Relaxed structures: SrGaAlS4

In SrGaAlS4, every Sr atom was replaced by Ca or Pb. Each began in the structure of SrGaAlS4, and the atoms and the lattice relaxed within its symmetry.

SrGaAlS4 (P4/nbm), relaxed in vdW-DF3-opt1 (Quantum ESPRESSO):
{"group": "P4/nbm", "origin": 2, "cell": {"a": 7.356, "c": 5.931}, "sites": [["Al", "2c", 0.25, 0.75, 0], ["Ga", "2d", 0.25, 0.75, 0.5], ["S", "8m", 0.083, 0.583, 0.2447], ["Sr", "2a", 0.25, 0.25, 0]]}

SrGaAlS4 (P4/nbm), relaxed in r2SCAN+rVV10+SOC (our DFT code):
{"group": "P4/nbm", "origin": 2, "cell": {"a": 7.421, "c": 5.927}, "sites": [["Al", "2c", 0.25, 0.75, 0], ["Ga", "2d", 0.25, 0.75, 0.5], ["S", "8m", 0.0857, 0.5857, 0.2451], ["Sr", "2a", 0.25, 0.25, 0]]}

SrGaAlS4 (P4/nbm), relaxed in CAM-B3LYP (our DFT code):
{"group": "P4/nbm", "origin": 2, "cell": {"a": 7.56, "c": 5.979}, "sites": [["Al", "2c", 0.25, 0.75, 0], ["Ga", "2d", 0.25, 0.75, 0.5], ["S", "8m", 0.0903, 0.5903, 0.2433], ["Sr", "2a", 0.25, 0.25, 0]]}

CaGaAlS4 (P4/nbm), relaxed in HSE06 (our DFT code):
{"group": "P4/nbm", "origin": 2, "cell": {"a": 7.221, "c": 5.949}, "sites": [["Al", "2c", 0.25, 0.75, 0], ["Ca", "2a", 0.25, 0.25, 0], ["Ga", "2d", 0.25, 0.75, 0.5], ["S", "8m", 0.0815, 0.5815, 0.2423]]}

CaGaAlS4 (P4/nbm), relaxed in vdW-DF3-opt1 (Quantum ESPRESSO):
{"group": "P4/nbm", "origin": 2, "cell": {"a": 7.097, "c": 5.924}, "sites": [["Al", "2c", 0.25, 0.75, 0], ["Ca", "2a", 0.25, 0.25, 0], ["Ga", "2d", 0.25, 0.75, 0.5], ["S", "8m", 0.0769, 0.5769, 0.2429]]}

CaGaAlS4 (P4/nbm), relaxed in r2SCAN+rVV10+SOC (our DFT code):
{"group": "P4/nbm", "origin": 2, "cell": {"a": 7.162, "c": 5.922}, "sites": [["Al", "2c", 0.25, 0.75, 0], ["Ca", "2a", 0.25, 0.25, 0], ["Ga", "2d", 0.25, 0.75, 0.5], ["S", "8m", 0.0798, 0.5798, 0.2435]]}

CaGaAlS4 (P4/nbm), relaxed in CAM-B3LYP (our DFT code):
{"group": "P4/nbm", "origin": 2, "cell": {"a": 7.29, "c": 5.971}, "sites": [["Al", "2c", 0.25, 0.75, 0], ["Ca", "2a", 0.25, 0.25, 0], ["Ga", "2d", 0.25, 0.75, 0.5], ["S", "8m", 0.0844, 0.5844, 0.2418]]}

PbGaAlS4 (P4/nbm), relaxed in PBEsol (our DFT code):
{"group": "P4/nbm", "origin": 2, "cell": {"a": 7.316, "c": 5.927}, "sites": [["Al", "2c", 0.25, 0.75, 0], ["Ga", "2d", 0.25, 0.75, 0.5], ["Pb", "2a", 0.25, 0.25, 0], ["S", "8m", 0.0823, 0.5823, 0.2447]]}

PbGaAlS4 (P4/nbm), relaxed in r2SCAN (our DFT code):
{"group": "P4/nbm", "origin": 2, "cell": {"a": 7.439, "c": 5.955}, "sites": [["Al", "2c", 0.25, 0.75, 0], ["Ga", "2d", 0.25, 0.75, 0.5], ["Pb", "2a", 0.25, 0.25, 0], ["S", "8m", 0.0861, 0.5861, 0.2443]]}

PbGaAlS4 (P4/nbm), relaxed in vdW-DF3-opt1 (Quantum ESPRESSO):
{"group": "P4/nbm", "origin": 2, "cell": {"a": 7.333, "c": 5.938}, "sites": [["Al", "2c", 0.25, 0.75, 0], ["Ga", "2d", 0.25, 0.75, 0.5], ["Pb", "2a", 0.25, 0.25, 0], ["S", "8m", 0.0823, 0.5823, 0.2447]]}

PbGaAlS4 (P4/nbm), relaxed in r2SCAN+rVV10+SOC (our DFT code):
{"group": "P4/nbm", "origin": 2, "cell": {"a": 7.373, "c": 5.934}, "sites": [["Al", "2c", 0.25, 0.75, 0], ["Ga", "2d", 0.25, 0.75, 0.5], ["Pb", "2a", 0.25, 0.25, 0], ["S", "8m", 0.0845, 0.5845, 0.245]]}

PbGaAlS4 (P4/nbm), relaxed in CAM-B3LYP (our DFT code):
{"group": "P4/nbm", "origin": 2, "cell": {"a": 7.531, "c": 5.983}, "sites": [["Al", "2c", 0.25, 0.75, 0], ["Ga", "2d", 0.25, 0.75, 0.5], ["Pb", "2a", 0.25, 0.25, 0], ["S", "8m", 0.0896, 0.5896, 0.2431]]}

CaGaAlS4 (P4/nbm), held on the lattice of SrGaAlS4, relaxed in HSE06 (our DFT code):
{"group": "P4/nbm", "origin": 2, "cell": {"a": 7.491, "c": 5.957}, "sites": [["Al", "2c", 0.25, 0.75, 0], ["Ca", "2a", 0.25, 0.25, 0], ["Ga", "2d", 0.25, 0.75, 0.5], ["S", "8m", 0.0866, 0.5866, 0.2413]]}

CaGaAlS4 (P4/nbm), held on the lattice of SrGaAlS4, relaxed in PBEsol (our DFT code):
{"group": "P4/nbm", "origin": 2, "cell": {"a": 7.362, "c": 5.915}, "sites": [["Al", "2c", 0.25, 0.75, 0], ["Ca", "2a", 0.25, 0.25, 0], ["Ga", "2d", 0.25, 0.75, 0.5], ["S", "8m", 0.0823, 0.5823, 0.2419]]}

CaGaAlS4 (P4/nbm), held on the lattice of SrGaAlS4, relaxed in r2SCAN (our DFT code):
{"group": "P4/nbm", "origin": 2, "cell": {"a": 7.485, "c": 5.947}, "sites": [["Al", "2c", 0.25, 0.75, 0], ["Ca", "2a", 0.25, 0.25, 0], ["Ga", "2d", 0.25, 0.75, 0.5], ["S", "8m", 0.0862, 0.5862, 0.2418]]}

CaGaAlS4 (P4/nbm), held on the lattice of SrGaAlS4, relaxed in vdW-DF3-opt1 (Quantum ESPRESSO):
{"group": "P4/nbm", "origin": 2, "cell": {"a": 7.356, "c": 5.93}, "sites": [["Al", "2c", 0.25, 0.75, 0], ["Ca", "2a", 0.25, 0.25, 0], ["Ga", "2d", 0.25, 0.75, 0.5], ["S", "8m", 0.0817, 0.5817, 0.2415]]}

CaGaAlS4 (P4/nbm), held on the lattice of SrGaAlS4, relaxed in r2SCAN+rVV10+SOC (our DFT code):
{"group": "P4/nbm", "origin": 2, "cell": {"a": 7.421, "c": 5.927}, "sites": [["Al", "2c", 0.25, 0.75, 0], ["Ca", "2a", 0.25, 0.25, 0], ["Ga", "2d", 0.25, 0.75, 0.5], ["S", "8m", 0.0846, 0.5846, 0.2423]]}

CaGaAlS4 (P4/nbm), held on the lattice of SrGaAlS4, relaxed in CAM-B3LYP (our DFT code):
{"group": "P4/nbm", "origin": 2, "cell": {"a": 7.56, "c": 5.979}, "sites": [["Al", "2c", 0.25, 0.75, 0], ["Ca", "2a", 0.25, 0.25, 0], ["Ga", "2d", 0.25, 0.75, 0.5], ["S", "8m", 0.0893, 0.5893, 0.2409]]}
